Relaxed structures: Fm-3m Au(110) on I-43d Y2C3(110)

4 cells of Au(110) on 1 of Y2C3(110), with [1-11] along [1-1-1]; the film is strained by +0.0% and +0.0% in the plane and +0.2% along its normal. The learned potential PET-MAD placed the film on the substrate, for up to three pairs of terminations. DFT then relaxed up to 6 Å on each side of the interface, with the rest of the substrate held and the rest of the film rigid, and the same atoms of each slab alone.

The interface (Au32C24Y16), relaxed in r2SCAN+rVV10:
72
Lattice="7.1192 0 0 -2.3731 6.7121 0 0 0 35.84" pbc="T T F"
C -0.204 6.051 6.523
Y 4.044 0.782 6.649
C -1.228 5.475 6.973
C 6.334 0.905 7.503
C -0.558 2.155 7.628
C 3.088 2.617 7.709
Y 3.842 5.229 8.25
Y 0.207 4.308 8.741
Y 1.406 0.931 8.779
C 2.651 3.109 8.834
C 1.629 6.524 8.785
Y 4.95 2.066 9.579
C 2.087 6.022 9.945
C -1.445 5.675 10.089
C 5.076 4.46 10.225
C 0.304 2.459 10.519
Y 2.578 3.734 11.168
C 0.958 1.819 11.477
Y 2.845 0 11.745
Y 6.404 0 11.745
C 4.538 1.825 12
Y -0.978 3.675 12.325
C 3.702 2.287 12.934
C 1.437 4.459 13.271
C 2.07 5.639 13.265
C -1.447 5.978 13.428
Y 1.395 2.028 14.044
C -2.162 6.572 14.401
Y 4.913 0.992 14.647
Y 3.759 4.341 14.612
C -0.939 3.136 14.775
Y 0.177 5.391 15.23
C 3.245 2.337 15.948
C -0.336 2.746 15.899
C 2.565 1.226 16.189
C 2.562 5.725 16.37
Y 0.186 0.354 16.968
C 3.449 5.06 17.107
Y 1.6 3.416 17.418
Y 4.936 3.153 17.775
Au -0.396 5.255 18.282
Au 2.872 1.043 18.75
Au 3.134 5.473 19.255
Au 0.17 2.013 19.415
Au 5.014 1.165 20.548
Au 2.96 3.022 20.579
Au -1.696 6.207 20.618
Au 0.644 4.563 20.704
Au 5.358 3.687 21.994
Au 2.874 0.387 22.098
Au 2.979 5.443 22.091
Au 0.541 2.016 22.176
Au 5.283 1.211 23.502
Au 2.971 2.913 23.497
Au 0.572 4.567 23.545
Au -1.814 6.209 23.529
Au 2.946 0.369 24.989
Au 0.572 2.047 24.989
Au 5.319 3.725 24.989
Au 2.945 5.403 24.989
Au 5.319 1.205 26.405
Au 2.946 2.883 26.405
Au 0.573 4.561 26.405
Au -1.8 6.239 26.405
Au 2.947 0.364 27.988
Au 0.574 2.042 27.988
Au 5.32 3.72 27.988
Au 2.947 5.398 27.988
Au 5.323 1.202 29.249
Au 2.95 2.88 29.249
Au 0.577 4.558 29.249
Au -1.796 6.236 29.249

The strained slab of Fm-3m Au(110) alone (Au32), relaxed in r2SCAN+rVV10:
32
Lattice="7.1192 0 0 -2.3731 6.7121 0 0 0 23.04" pbc="T T F"
Au 2.914 0.344 6.556
Au 0.541 2.022 6.556
Au 5.287 3.7 6.556
Au 2.914 5.378 6.556
Au 5.286 1.184 7.816
Au 2.913 2.862 7.816
Au 0.54 4.54 7.816
Au -1.833 6.218 7.816
Au 2.911 0.346 9.385
Au 0.538 2.024 9.385
Au 5.284 3.702 9.385
Au 2.911 5.38 9.385
Au 5.284 1.185 10.775
Au 2.911 2.863 10.775
Au 0.538 4.541 10.775
Au -1.835 6.219 10.775
Au 2.91 0.346 12.264
Au 0.537 2.024 12.264
Au 5.283 3.702 12.264
Au 2.91 5.38 12.264
Au 5.283 1.182 13.68
Au 2.91 2.86 13.68
Au 0.537 4.538 13.68
Au -1.836 6.216 13.68
Au 2.912 0.34 15.262
Au 0.539 2.018 15.262
Au 5.285 3.696 15.262
Au 2.912 5.375 15.262
Au 5.288 1.179 16.524
Au 2.915 2.857 16.524
Au 0.542 4.535 16.524
Au -1.831 6.213 16.524

The interface (Au32C24Y16), relaxed in r2SCAN+rVV10:
72
Lattice="7.1192 0 0 -2.3731 6.7121 0 0 0 38.4" pbc="T T F"
Y 1.27 3.128 7.662
C 0.027 5.132 7.873
Y 3.93 0.51 8.303
C -0.645 6.01 8.515
C -0.48 2.093 8.868
C 6.296 0.867 9.088
C 3.136 2.485 9.135
C 2.327 3.308 9.85
Y 3.783 5.298 9.86
Y 1.377 0.954 10.392
Y 0.253 4.392 10.419
C 1.558 6.521 10.551
Y 4.985 2.061 11.034
C 2.133 5.933 11.617
C -1.503 5.639 11.687
C 4.994 4.436 11.778
C 0.22 2.373 12.082
Y 2.583 3.714 12.729
C 0.978 1.825 13.03
Y 2.845 0 13.285
Y 6.404 0 13.285
C 4.518 1.823 13.493
Y -0.979 3.7 13.826
C 3.801 2.461 14.435
C 1.472 4.405 14.897
C 2.033 5.617 14.898
C -1.409 5.998 15.021
Y 1.379 2.01 15.521
C -2.125 6.509 16.014
Y 4.891 1 16.078
C -0.918 3.144 16.214
Y 3.78 4.308 16.27
Y 0.24 5.346 16.931
C -0.503 2.532 17.267
C 3.07 2.257 17.417
C 2.592 1.073 17.588
C 2.575 6.101 17.847
Y 0.017 0.458 18.494
C 2.691 5.057 18.594
Au -1.116 4.633 19.423
Y 3.525 2.989 19.693
Au 1.664 5.269 20.564
Au 1.885 0.455 20.663
Au 6.359 2.131 20.704
Au 4.124 6.14 21.791
Au 1.724 2.857 22.033
Au 4.185 1.14 22.073
Au -0.619 4.587 22.159
Au 4.129 3.695 23.346
Au 1.747 0.364 23.532
Au 1.803 5.353 23.474
Au -0.626 1.986 23.564
Au 4.132 1.164 24.941
Au 1.793 2.863 24.931
Au 4.136 6.165 24.884
Au -0.616 4.525 24.952
Au 1.77 0.32 26.387
Au -0.603 1.998 26.387
Au 4.144 3.676 26.387
Au 1.77 5.354 26.387
Au 4.144 1.156 27.803
Au 1.77 2.834 27.803
Au -0.603 4.512 27.803
Au 4.144 6.19 27.803
Au 1.772 0.315 29.386
Au -0.601 1.993 29.386
Au 4.145 3.671 29.386
Au 1.772 5.349 29.386
Au 4.148 1.153 30.647
Au 1.775 2.831 30.647
Au -0.598 4.509 30.647
Au 4.148 6.187 30.647

The interface (Au32C24Y16), relaxed in r2SCAN+rVV10:
72
Lattice="7.1192 0 0 -2.3731 6.7121 0 0 0 35.84" pbc="T T F"
Y 1.339 1.01 6.727
Y 0.083 4.449 6.657
C 1.065 6.694 7.019
Y 4.994 1.957 7.336
C -1.828 5.644 7.538
C 1.925 5.902 7.622
C 4.89 4.399 7.733
C 0.376 2.728 8.134
Y 2.566 3.736 8.894
C 0.853 1.822 9.069
Y 2.843 0.106 9.526
Y 4.049 6.638 9.473
C 4.508 1.893 9.588
Y -0.946 3.665 10.038
C 3.726 2.292 10.634
C 2.184 5.555 10.807
C 1.444 4.449 10.962
C -1.387 6.011 11.112
Y 1.425 2.015 11.738
C -2.165 6.565 12.067
Y 4.946 1.041 12.329
Y 3.766 4.349 12.303
C -0.944 3.168 12.498
Y 0.209 5.333 12.901
C -0.323 2.669 13.558
C 3.277 2.251 13.81
C 2.393 1.304 14.035
C 2.465 5.755 14.081
Y 0.195 0.343 14.564
C 3.381 5.101 14.733
Y 5.125 3.407 15.338
C -0.321 5.228 15.271
Y 1.564 3.387 15.496
Y 3.666 0.334 16.089
C -0.979 5.559 16.328
C 5.89 1.181 16.444
C -0.165 1.91 16.644
C 3.387 2.575 16.913
C 3.627 3.671 17.558
Y 4.452 6.09 17.919
Au 1.846 4.9 18.258
Au 0.606 2.223 18.624
Au 2.516 0.11 19.065
Au 4.988 3.337 19.264
Au 5.06 0.694 20.35
Au 0.248 4.219 20.523
Au 2.602 2.49 20.554
Au 5.028 5.841 20.685
Au 0.237 1.643 21.897
Au 2.63 4.976 21.902
Au 4.985 3.245 22.028
Au 0.312 6.69 22.008
Au 5.044 0.757 23.39
Au 2.618 2.468 23.428
Au 0.27 4.14 23.396
Au 5.015 5.82 23.472
Au 0.271 1.619 24.87
Au 5.017 3.297 24.87
Au 2.643 4.975 24.87
Au 0.271 6.653 24.87
Au 5.017 0.777 26.287
Au 2.644 2.455 26.287
Au 0.271 4.133 26.287
Au 5.017 5.811 26.287
Au 0.272 1.613 27.869
Au 5.018 3.292 27.869
Au 2.645 4.97 27.869
Au 0.272 6.648 27.869
Au 5.021 0.774 29.131
Au 2.648 2.452 29.131
Au 0.275 4.13 29.131
Au 5.021 5.808 29.131
